Relaxed crystal structures

GdAg7ZnSn3Te4Se8 (P1), relaxed in r2SCAN+rVV10:
{"group": "P1", "cell": {"a": 12.823, "b": 7.474, "c": 7.272, "alpha": 89.62, "beta": 90.02, "gamma": 91.09}, "sites": [["Zn", "1a", 0.1805, 0.1508, -0.0047], ["Ag", "1a", 0.8265, 0.1505, 0.9802], ["Ag", "1a", 0.1773, 0.8397, 0.4919], ["Ag", "1a", 0.829, 0.8765, 0.4899], ["Ag", "1a", 0.6765, 0.6614, 0.0121], ["Ag", "1a", 0.3243, 0.6647, 0.0047], ["Ag", "1a", 0.6465, 0.3457, 0.5045], ["Ag", "1a", 0.3013, 0.326, 0.5097], ["Gd", "1a", -0.0181, 0.2866, 0.4515], ["Sn", "1a", 0.0026, 0.694, 0.9731], ["Sn", "1a", 0.4982, 0.8125, 0.451], ["Sn", "1a", 0.4969, 0.1766, 0.9593], ["Te", "1a", 0.0111, 0.3319, 0.8681], ["Te", "1a", -0.0056, 0.681, 0.3522], ["Te", "1a", 0.5021, 0.82, 0.8438], ["Te", "1a", 0.4782, 0.1707, 0.3454], ["Se", "1a", 0.1621, 0.1501, 0.3218], ["Se", "1a", 0.7954, 0.1772, 0.3337], ["Se", "1a", 0.1703, 0.8514, 0.8555], ["Se", "1a", 0.8366, 0.824, 0.8475], ["Se", "1a", 0.6674, 0.6712, 0.3686], ["Se", "1a", 0.3312, 0.6493, 0.3642], ["Se", "1a", 0.6612, 0.3384, 0.86], ["Se", "1a", 0.3255, 0.3288, 0.8651]]}

EuAg7GaSn3Te4Se8 (P1), relaxed in r2SCAN+rVV10:
{"group": "P1", "cell": {"a": 12.861, "b": 7.479, "c": 7.145, "alpha": 86.73, "beta": 92.78, "gamma": 87.99}, "sites": [["Eu", "1a", 0.2537, 0.0838, 1.0505], ["Ag", "1a", 0.8624, 0.1199, 0.016], ["Ag", "1a", 0.1636, 0.8454, 0.5024], ["Ag", "1a", 0.8338, 0.8607, 0.4974], ["Ag", "1a", 0.6684, 0.6444, -0.0048], ["Ag", "1a", 0.3147, 0.5807, 0.0136], ["Ag", "1a", 0.6773, 0.3451, 0.4903], ["Ag", "1a", 0.3052, 0.4077, 0.4077], ["Ga", "1a", 0.9967, 0.3195, 0.4822], ["Sn", "1a", 0.9936, 0.635, 0.9761], ["Sn", "1a", 0.5113, 0.8445, 0.4541], ["Sn", "1a", 0.5314, 0.1893, 0.9318], ["Te", "1a", 1.0282, 0.2893, 0.8577], ["Te", "1a", -0.0018, 0.66, 0.3648], ["Te", "1a", 0.4879, 0.8326, 0.8477], ["Te", "1a", 0.496, 0.2099, 0.3209], ["Se", "1a", 0.1559, 0.188, 0.3863], ["Se", "1a", 0.844, 0.1901, 0.3676], ["Se", "1a", 0.1552, 0.7911, 0.8647], ["Se", "1a", 0.8305, 0.8133, 0.8636], ["Se", "1a", 0.6729, 0.685, 0.3604], ["Se", "1a", 0.3332, 0.7469, 0.3243], ["Se", "1a", 0.6985, 0.3269, 0.8584], ["Se", "1a", 0.3629, 0.3434, 0.79]]}

Ag2SnTeSe2 (Cmc21), no spin, relaxed in r2SCAN+rVV10:
{"group": "Cmc2_1", "cell": {"a": 12.778, "b": 7.556, "c": 7.247}, "sites": [["Ag", "8b", 0.1722, 0.1538, 0], ["Sn", "4a", 0, 0.3167, 0.4529], ["Te", "4a", 0, 0.3266, 0.844], ["Se", "8b", 0.1683, 0.1679, 0.3608]]}

GdAg7HgSn3Te4Se8 (P1), relaxed in r2SCAN+rVV10:
{"group": "P1", "cell": {"a": 7.473, "b": 7.404, "c": 14.487, "alpha": 81.46, "beta": 85.94, "gamma": 60.29}, "sites": [["Ag", "1a", 0.0175, 0.322, 0.998], ["Ag", "1a", 0.7017, 0.8872, 1.082], ["Ag", "1a", 0.3541, -0.0466, 0.2152], ["Gd", "1a", 1.0679, 0.5113, 0.3366], ["Hg", "1a", 0.8447, 0.1397, 0.2367], ["Sn", "1a", 0.3628, 0.7909, 0.5137], ["Te", "1a", 0.708, 0.4629, 0.4483], ["Te", "1a", 0.4006, 0.5639, 0.215], ["Se", "1a", 0.0445, 0.322, 0.1883], ["Se", "1a", 0.7166, -0.1133, 0.2616], ["Se", "1a", 0.3418, 0.1473, 0.4691], ["Se", "1a", 1.0427, 0.7824, 0.4701], ["Ag", "1a", 0.0136, 0.4383, 0.5599], ["Ag", "1a", 0.6968, 1.1025, 0.5213], ["Ag", "1a", 0.3872, 0.0237, 0.8007], ["Ag", "1a", 0.9853, 0.73, 0.7771], ["Sn", "1a", 0.6981, 0.3592, 0.7705], ["Sn", "1a", 0.3264, 0.6534, 1.0235], ["Te", "1a", 0.6713, 0.2915, 0.9672], ["Te", "1a", 0.3435, 0.7408, 0.7115], ["Se", "1a", 0.0277, 0.3743, 0.7387], ["Se", "1a", 0.6713, 1.0751, 0.7061], ["Se", "1a", 0.3741, -0.0271, 0.9807], ["Se", "1a", 0.9996, 0.6917, 0.9623]]}

GdAg7CdSn3Te4Se8 (P1), relaxed in r2SCAN+rVV10:
{"group": "P1", "cell": {"a": 12.908, "b": 7.429, "c": 7.155, "alpha": 89.06, "beta": 90.27, "gamma": 90.03}, "sites": [["Gd", "1a", 0.3003, 0.026, 0.1048], ["Ag", "1a", 0.8623, 0.1626, -0.0102], ["Ag", "1a", 0.1787, 0.8636, 0.493], ["Ag", "1a", 0.8195, 0.845, 0.5045], ["Ag", "1a", 0.6664, 0.6422, -0.0082], ["Ag", "1a", 0.3059, 0.628, 0.9301], ["Ag", "1a", 0.6699, 0.3583, 0.4936], ["Ag", "1a", 0.3162, 0.3217, 0.4745], ["Sn", "1a", 0.9836, 0.3269, 0.4732], ["Sn", "1a", 0.9921, 0.6684, 0.9585], ["Sn", "1a", 0.4959, 0.8306, 0.4694], ["Cd", "1a", 0.524, 0.2109, 0.9038], ["Te", "1a", 0.0398, 0.3154, 0.853], ["Te", "1a", 0.9973, 0.6861, 0.3532], ["Te", "1a", 0.4908, 0.8206, 0.8577], ["Te", "1a", 0.4961, 0.1825, 0.3272], ["Se", "1a", 0.1481, 0.1849, 0.3293], ["Se", "1a", 0.8271, 0.1708, 0.3499], ["Se", "1a", 0.1533, 0.8535, 0.8594], ["Se", "1a", 0.8306, 0.8344, 0.8676], ["Se", "1a", 0.6587, 0.6842, 0.3538], ["Se", "1a", 0.3301, 0.6864, 0.3321], ["Se", "1a", 0.7015, 0.3321, 0.8492], ["Se", "1a", 0.3308, 0.2999, 0.841]]}

GdAg7HgSn3Te4Se8 (P1), relaxed in r2SCAN:
{"group": "P1", "cell": {"a": 7.467, "b": 7.496, "c": 14.564, "alpha": 86.76, "beta": 86.35, "gamma": 61.29}, "sites": [["Ag", "1a", 0.0175, 0.322, 0.998], ["Ag", "1a", 0.6946, 0.9306, 1.0069], ["Ag", "1a", 0.3565, -0.0437, 0.2517], ["Gd", "1a", 0.925, 0.6147, 0.2924], ["Hg", "1a", 0.7059, 0.2885, 0.2088], ["Sn", "1a", 0.391, 0.6917, 0.4946], ["Te", "1a", 0.7305, 0.3651, 0.4199], ["Te", "1a", 0.3158, 0.6312, 0.1915], ["Se", "1a", 0.0506, 0.2895, 0.1802], ["Se", "1a", 0.6974, -0.0504, 0.1862], ["Se", "1a", 0.3869, 0.0156, 0.4325], ["Se", "1a", 1.0649, 0.6782, 0.4592], ["Ag", "1a", 0.0627, 0.3231, 0.5164], ["Ag", "1a", 0.7133, 1.0156, 0.4995], ["Ag", "1a", 0.3622, 0.0138, 0.7694], ["Ag", "1a", 0.99, 0.6868, 0.7425], ["Sn", "1a", 0.7078, 0.3211, 0.7434], ["Sn", "1a", 0.3133, 0.6666, 0.9958], ["Te", "1a", 0.6745, 0.3086, 0.9392], ["Te", "1a", 0.3616, 0.6835, 0.6884], ["Se", "1a", 0.0346, 0.3313, 0.6968], ["Se", "1a", 0.6815, 1.0239, 0.6841], ["Se", "1a", 0.3479, -0.0219, 0.9479], ["Se", "1a", 1.0214, 0.6487, 0.9265]]}

GdAg7CdSn3Te4Se8 (P1), relaxed in r2SCAN:
{"group": "P1", "cell": {"a": 7.44, "b": 7.566, "c": 14.539, "alpha": 88.53, "beta": 85.49, "gamma": 60.12}, "sites": [["Ag", "1a", 0.018, 0.33, 0.999], ["Ag", "1a", 0.7001, 0.9304, 0.9974], ["Ag", "1a", 0.3418, 0.9804, 0.2278], ["Gd", "1a", 0.8826, 0.6537, 0.2953], ["Cd", "1a", 0.6837, 0.302, 0.2218], ["Sn", "1a", 0.4253, 0.6354, 0.4921], ["Te", "1a", 0.7734, 0.2958, 0.4189], ["Te", "1a", 0.2939, 0.6481, 0.1918], ["Se", "1a", 0.019, 0.3241, 0.1797], ["Se", "1a", 0.6929, 0.9694, 0.1775], ["Se", "1a", 0.4545, 0.9304, 0.4172], ["Se", "1a", 0.0963, 0.6295, 0.4561], ["Ag", "1a", 0.1234, 0.2685, 0.4997], ["Ag", "1a", 0.7316, 0.9794, 0.5076], ["Ag", "1a", 0.3575, 0.0063, 0.7739], ["Ag", "1a", 1.0152, 0.6479, 0.7336], ["Sn", "1a", 0.7236, 0.2973, 0.7398], ["Sn", "1a", 0.3168, 0.6581, 0.9961], ["Te", "1a", 0.6909, 0.2971, 0.9356], ["Te", "1a", 0.38, 0.6643, 0.6856], ["Se", "1a", 0.0546, 0.2979, 0.6835], ["Se", "1a", 0.6946, 0.9952, 0.6886], ["Se", "1a", 0.3496, 0.9664, 0.9502], ["Se", "1a", 0.0377, 0.6323, 0.9193]]}

GdAg7ZnSn3Te4Se8 (P1), relaxed in r2SCAN:
{"group": "P1", "cell": {"a": 7.367, "b": 7.523, "c": 14.49, "alpha": 88.66, "beta": 86.09, "gamma": 60.29}, "sites": [["Ag", "1a", 0.018, 0.33, 0.999], ["Ag", "1a", 0.704, 0.9342, 1.0152], ["Ag", "1a", 0.3203, 0.9997, 0.2266], ["Gd", "1a", 0.8603, 0.6695, 0.2983], ["Zn", "1a", 0.6703, 0.3215, 0.2269], ["Sn", "1a", 0.4061, 0.6477, 0.4945], ["Te", "1a", 0.749, 0.3106, 0.415], ["Te", "1a", 0.2971, 0.6456, 0.1973], ["Se", "1a", 0.9809, 0.3396, 0.1818], ["Se", "1a", 0.6712, 1.0113, 0.1913], ["Se", "1a", 0.4332, 0.9438, 0.4185], ["Se", "1a", 0.0721, 0.6432, 0.4604], ["Ag", "1a", 0.0996, 0.279, 0.5016], ["Ag", "1a", 0.7089, 0.9987, 0.5099], ["Ag", "1a", 0.3446, 0.0199, 0.7814], ["Ag", "1a", 0.0055, 0.6568, 0.7389], ["Sn", "1a", 0.7119, 0.3059, 0.7424], ["Sn", "1a", 0.3168, 0.6604, 1.0011], ["Te", "1a", 0.6853, 0.2984, 0.9379], ["Te", "1a", 0.3692, 0.6765, 0.6883], ["Se", "1a", 0.0447, 0.3063, 0.6858], ["Se", "1a", 0.6817, 1.0033, 0.6906], ["Se", "1a", 0.3548, 0.9685, 0.9572], ["Se", "1a", 0.027, 0.6442, 0.9253]]}

GdAg7ZnSn3Te4Se8 (P1), relaxed in r2SCAN+rVV10:
{"group": "P1", "cell": {"a": 7.301, "b": 7.446, "c": 14.3, "alpha": 88.85, "beta": 85.42, "gamma": 60.06}, "sites": [["Ag", "1a", 0.018, 0.33, 0.999], ["Ag", "1a", 0.721, 0.9322, 0.0442], ["Ag", "1a", 0.2627, 1.0611, 0.2368], ["Gd", "1a", 0.8221, 0.7105, 0.3162], ["Zn", "1a", 0.6294, 0.3745, 0.2454], ["Sn", "1a", 0.3659, 0.6952, 0.5141], ["Te", "1a", 0.716, 0.3528, 0.432], ["Te", "1a", 0.2499, 0.6954, 0.2189], ["Se", "1a", 0.9319, 0.3987, 0.1862], ["Se", "1a", 0.6238, 0.0635, 0.2131], ["Se", "1a", 0.3915, 0.9878, 0.4298], ["Se", "1a", 0.0257, 0.699, 0.4805], ["Ag", "1a", 0.0715, 0.3269, 0.5152], ["Ag", "1a", 0.6441, 1.0572, 0.5284], ["Ag", "1a", 0.2568, 0.1247, 0.8174], ["Ag", "1a", -0.0488, 0.7285, 0.7449], ["Sn", "1a", 0.6558, 0.3679, 0.7611], ["Sn", "1a", 0.2932, 0.6799, 0.0208], ["Te", "1a", 0.664, 0.3115, 0.9559], ["Te", "1a", 0.3212, 0.7524, 0.7088], ["Se", "1a", -0.0071, 0.3673, 0.701], ["Se", "1a", 0.6095, 0.0712, 0.7099], ["Se", "1a", 0.3696, 0.9678, 0.9773], ["Se", "1a", 0.0166, 0.6605, 0.9334]]}

Ag7MnGaSn3Te4Se8 (P1), relaxed in r2SCAN+rVV10:
{"group": "P1", "cell": {"a": 7.39, "b": 7.341, "c": 14.361, "alpha": 90.13, "beta": 90.3, "gamma": 61.06}, "sites": [["Ag", "1a", 0.0175, 0.3273, 0.001], ["Ag", "1a", 0.7142, 0.9426, 0.0098], ["Ag", "1a", 0.3433, 0.0082, 0.2354], ["Mn", "1a", 0.992, 0.6603, 0.2502], ["Ga", "1a", 0.7051, 0.3061, 0.2316], ["Sn", "1a", 0.3417, 0.6749, 0.4721], ["Te", "1a", 0.6937, 0.3185, 0.4169], ["Te", "1a", 0.3536, 0.6384, 0.1773], ["Se", "1a", 0.9957, 0.3401, 0.1837], ["Se", "1a", 0.6977, -0.005, 0.1889], ["Se", "1a", 0.347, -0.0018, 0.4209], ["Se", "1a", 1.0183, 0.6536, 0.4265], ["Ag", "1a", 0.0343, 0.3133, 0.5022], ["Ag", "1a", 0.6817, 0.9781, 0.4943], ["Ag", "1a", 0.3489, 0.0054, 0.7663], ["Ag", "1a", 0.9957, 0.6679, 0.7375], ["Sn", "1a", 0.6976, 0.3067, 0.7254], ["Sn", "1a", 0.3338, 0.6645, 0.9803], ["Te", "1a", 0.6867, 0.3027, 0.9227], ["Te", "1a", 0.3444, 0.673, 0.6693], ["Se", "1a", 0.0243, 0.3133, 0.6827], ["Se", "1a", 0.6661, 0.9938, 0.6764], ["Se", "1a", 0.3565, -0.0117, 0.9452], ["Se", "1a", 1.0217, 0.6473, 0.9216]]}

Ag7MnGaSn3Te4Se8 (P1), relaxed in r2SCAN+rVV10:
{"group": "P1", "cell": {"a": 7.396, "b": 7.422, "c": 14.119, "alpha": 88.95, "beta": 89.22, "gamma": 59.63}, "sites": [["Ag", "1a", 0.0175, 0.3273, 0.001], ["Ag", "1a", 0.5251, 1.0503, -0.0327], ["Ga", "1a", 0.2695, 0.0152, 0.2276], ["Mn", "1a", 0.9024, 0.6735, 0.231], ["Ag", "1a", 0.6111, 0.2994, 0.1958], ["Sn", "1a", 0.242, 0.6786, 0.4565], ["Te", "1a", 0.5784, 0.3239, 0.3952], ["Te", "1a", 0.2496, 0.689, 0.1618], ["Se", "1a", -0.0451, 0.3247, 0.1797], ["Se", "1a", 0.5816, 0.9742, 0.1557], ["Se", "1a", 0.2692, 0.0018, 0.403], ["Se", "1a", 0.8932, 0.7157, 0.409], ["Ag", "1a", -0.0805, 0.3535, 0.4451], ["Ag", "1a", 0.556, 1.0314, 0.5086], ["Ag", "1a", 0.2222, 0.1197, 0.6864], ["Ag", "1a", 0.9503, 0.6356, 0.7479], ["Sn", "1a", 0.5865, 0.3688, 0.7178], ["Sn", "1a", 0.2106, 0.7355, 0.9621], ["Te", "1a", 0.5973, 0.3763, 0.9188], ["Te", "1a", 0.2223, 0.7344, 0.6545], ["Se", "1a", -0.1339, 0.4185, 0.6364], ["Se", "1a", 0.6061, 1.0245, 0.6873], ["Se", "1a", 0.2221, 0.0346, 0.8819], ["Se", "1a", 0.8988, 0.6979, 0.9257]]}
